Relaxed surfaces of CoZn3 (P63/mmc)

Miller indices refer to the conventional cell with roughly a = 5.2 Å, c = 4.3 Å. A slab's termination, or an adsorbate's site, needn't be the most stable one. Unless it was free, the lattice is the bulk crystal's, which may come from another functional.

A (0001) slab (8 Co and 24 Zn atoms), relaxed in r2SCAN:
32
Lattice="5.2744 0 0 -2.6372 4.5678 0 0 0 28.9441" pbc="T T F"
Zn 0 1.499 6.892
Zn -1.339 3.818 6.892
Zn 1.339 3.818 6.892
Co 2.637 1.523 7.18
Co 0 3.045 8.971
Zn 1.335 0.771 9.187
Zn 3.94 0.771 9.187
Zn 2.637 3.027 9.187
Zn 0 1.56 11.257
Zn -1.286 3.788 11.257
Zn 1.286 3.788 11.257
Co 2.637 1.523 11.384
Co 0 3.045 13.327
Zn 1.344 0.776 13.426
Zn 3.93 0.776 13.426
Zn 2.637 3.016 13.426
Zn 0 1.552 15.518
Zn -1.293 3.792 15.518
Zn 1.293 3.792 15.518
Co 2.637 1.523 15.617
Co 0 3.045 17.561
Zn 1.351 0.78 17.687
Zn 3.923 0.78 17.687
Zn 2.637 3.008 17.687
Zn 0 1.541 19.757
Zn -1.303 3.797 19.757
Zn 1.303 3.797 19.757
Co 2.637 1.523 19.973
Co 0 3.045 21.764
Zn 1.298 0.749 22.052
Zn 3.976 0.749 22.052
Zn 2.637 3.069 22.052

A (10-10) slab (12 Co and 36 Zn atoms), relaxed in r2SCAN:
48
Lattice="5.2744 0 0 0 8.503 0 0 0 26.1696" pbc="T T F"
Zn 1.269 0.976 7.092
Zn 4.006 0.976 7.092
Zn 1.269 5.227 7.092
Zn 4.006 5.227 7.092
Zn 2.637 3.126 7.561
Zn 2.637 7.377 7.561
Co 0 3.095 7.845
Co 0 7.347 7.845
Zn 0 1.042 9.324
Co 2.637 1.135 9.317
Zn 0 5.293 9.324
Co 2.637 5.386 9.317
Zn 1.367 3.203 9.991
Zn 3.908 3.203 9.991
Zn 1.367 7.454 9.991
Zn 3.908 7.454 9.991
Zn 1.35 1.025 11.607
Zn 3.924 1.025 11.607
Zn 1.35 5.276 11.607
Zn 3.924 5.276 11.607
Co 2.637 3.092 12.296
Zn 0 3.192 12.332
Co 2.637 7.344 12.296
Zn 0 7.444 12.332
Zn 2.637 1.059 13.837
Zn 2.637 5.311 13.837
Co 0 1.16 13.873
Co 0 5.411 13.873
Zn 1.287 3.227 14.563
Zn 3.988 3.227 14.563
Zn 1.287 7.478 14.563
Zn 3.988 7.478 14.563
Zn 1.27 1.049 16.178
Zn 4.004 1.049 16.178
Zn 1.27 5.3 16.178
Zn 4.004 5.3 16.178
Zn 2.637 3.21 16.846
Zn 2.637 7.461 16.846
Co 0 3.117 16.853
Co 0 7.369 16.853
Co 2.637 1.156 18.325
Co 2.637 5.408 18.325
Zn 0 1.126 18.609
Zn 0 5.378 18.609
Zn 1.368 3.276 19.078
Zn 3.906 3.276 19.078
Zn 1.368 7.527 19.078
Zn 3.906 7.527 19.078

A (11-20) slab (16 Co and 48 Zn atoms), relaxed in r2SCAN:
64
Lattice="8.503 0 0 0 9.1355 0 0 0 24.5149" pbc="T T F"
Zn 3.187 3.883 7.147
Zn 7.438 3.883 7.147
Zn 1.065 5.253 7.147
Zn 5.316 5.253 7.147
Zn 3.163 1.659 8.282
Zn 7.414 1.659 8.282
Zn 1.089 7.476 8.282
Zn 5.34 7.476 8.282
Co 1.06 3.14 8.463
Co 5.312 3.14 8.463
Co 3.191 5.996 8.463
Co 7.443 5.996 8.463
Zn 1.037 0.772 9.42
Zn 5.288 0.772 9.42
Zn 3.215 8.363 9.42
Zn 7.466 8.363 9.42
Zn 3.179 3.8 9.744
Zn 7.431 3.8 9.744
Zn 1.072 5.335 9.744
Zn 5.324 5.335 9.744
Co 3.088 1.509 10.88
Co 7.34 1.509 10.88
Co 1.163 7.627 10.88
Co 5.415 7.627 10.88
Zn 1.017 2.97 11.016
Zn 5.268 2.97 11.016
Zn 3.235 6.166 11.016
Zn 7.486 6.166 11.016
Zn 1.046 0.734 12.121
Zn 5.298 0.734 12.121
Zn 3.205 8.401 12.121
Zn 7.457 8.401 12.121
Zn 3.205 3.833 12.394
Zn 7.457 3.833 12.394
Zn 1.046 5.302 12.394
Zn 5.298 5.302 12.394
Zn 3.235 1.598 13.499
Zn 7.486 1.598 13.499
Zn 1.017 7.538 13.499
Zn 5.268 7.538 13.499
Co 1.163 3.059 13.635
Co 5.415 3.059 13.635
Co 3.088 6.076 13.635
Co 7.34 6.076 13.635
Zn 1.072 0.767 14.771
Zn 5.324 0.767 14.771
Zn 3.179 8.368 14.771
Zn 7.431 8.368 14.771
Zn 3.215 3.796 15.095
Zn 7.466 3.796 15.095
Zn 1.037 5.34 15.095
Zn 5.288 5.34 15.095
Co 3.191 1.428 16.052
Co 7.443 1.428 16.052
Co 1.06 7.708 16.052
Co 5.312 7.708 16.052
Zn 1.089 2.908 16.233
Zn 5.34 2.908 16.233
Zn 3.163 6.227 16.233
Zn 7.414 6.227 16.233
Zn 1.065 0.685 17.368
Zn 5.316 0.685 17.368
Zn 3.187 8.45 17.368
Zn 7.438 8.45 17.368

A (21-30) slab (24 Co and 72 Zn atoms), relaxed in r2SCAN:
96
Lattice="8.503 0 0 0 13.9547 0 0 0 25.4827" pbc="T T F"
Zn 1.023 0.037 7.226
Zn 5.275 0.037 7.226
Zn 3.157 12.647 7.45
Zn 7.408 12.647 7.45
Zn 1.049 2.422 7.964
Zn 5.3 2.422 7.964
Co 3.147 0.996 8.374
Co 7.398 0.996 8.374
Zn 1.028 4.936 8.785
Zn 5.279 4.936 8.785
Zn 3.176 3.516 8.859
Zn 7.427 3.516 8.859
Zn 3.145 10.641 8.93
Zn 7.396 10.641 8.93
Co 1.046 12.124 8.892
Co 5.297 12.124 8.892
Zn 1.027 7.317 9.53
Zn 5.279 7.317 9.53
Zn 1.046 0.562 9.759
Zn 5.298 0.562 9.759
Co 3.133 5.891 9.903
Co 7.384 5.891 9.903
Zn 3.165 13.002 10.014
Zn 7.416 13.002 10.014
Zn 1.013 9.94 10.209
Zn 5.265 9.94 10.209
Zn 3.174 8.421 10.439
Zn 7.426 8.421 10.439
Co 1.144 2.985 10.544
Co 5.396 2.985 10.544
Zn 3.213 1.588 10.847
Zn 7.464 1.588 10.847
Zn 1.073 5.443 11.321
Zn 5.324 5.443 11.321
Zn 1.011 12.418 11.426
Zn 5.262 12.418 11.426
Co 3.088 10.933 11.49
Co 7.34 10.933 11.49
Zn 3.216 3.969 11.571
Zn 7.468 3.969 11.571
Co 1.161 7.947 12.047
Co 5.412 7.947 12.047
Zn 1.031 1.027 12.384
Zn 5.282 1.027 12.384
Zn 3.232 6.544 12.366
Zn 7.484 6.544 12.366
Zn 3.195 13.529 12.624
Zn 7.447 13.529 12.624
Zn 1.056 10.393 12.859
Zn 5.308 10.393 12.859
Zn 1.019 3.423 13.117
Zn 5.271 3.423 13.117
Zn 3.221 8.941 13.098
Zn 7.472 8.941 13.098
Co 3.091 2.021 13.435
Co 7.343 2.021 13.435
Zn 1.035 5.999 13.912
Zn 5.287 5.999 13.912
Co 1.163 12.99 13.993
Co 5.415 12.99 13.993
Zn 3.241 11.505 14.057
Zn 7.492 11.505 14.057
Zn 3.179 4.525 14.162
Zn 7.43 4.525 14.162
Zn 1.039 8.38 14.636
Zn 5.29 8.38 14.636
Co 3.107 6.983 14.939
Co 7.359 6.983 14.939
Zn 1.078 1.546 15.044
Zn 5.329 1.546 15.044
Zn 3.238 0.028 15.274
Zn 7.49 0.028 15.274
Zn 1.087 10.921 15.468
Zn 5.338 10.921 15.468
Co 1.119 4.077 15.58
Co 5.37 4.077 15.58
Zn 3.205 9.406 15.724
Zn 7.457 9.406 15.724
Zn 3.224 2.65 15.953
Zn 7.476 2.65 15.953
Zn 1.076 6.452 16.623
Zn 5.327 6.452 16.623
Co 3.206 11.799 16.591
Co 7.457 11.799 16.591
Zn 1.107 13.281 16.552
Zn 5.358 13.281 16.552
Zn 3.224 5.032 16.697
Zn 7.475 5.032 16.697
Co 1.105 8.972 17.109
Co 5.356 8.972 17.109
Zn 3.203 7.545 17.519
Zn 7.454 7.545 17.519
Zn 1.095 11.275 18.033
Zn 5.346 11.275 18.033
Zn 3.228 9.931 18.257
Zn 7.48 9.931 18.257
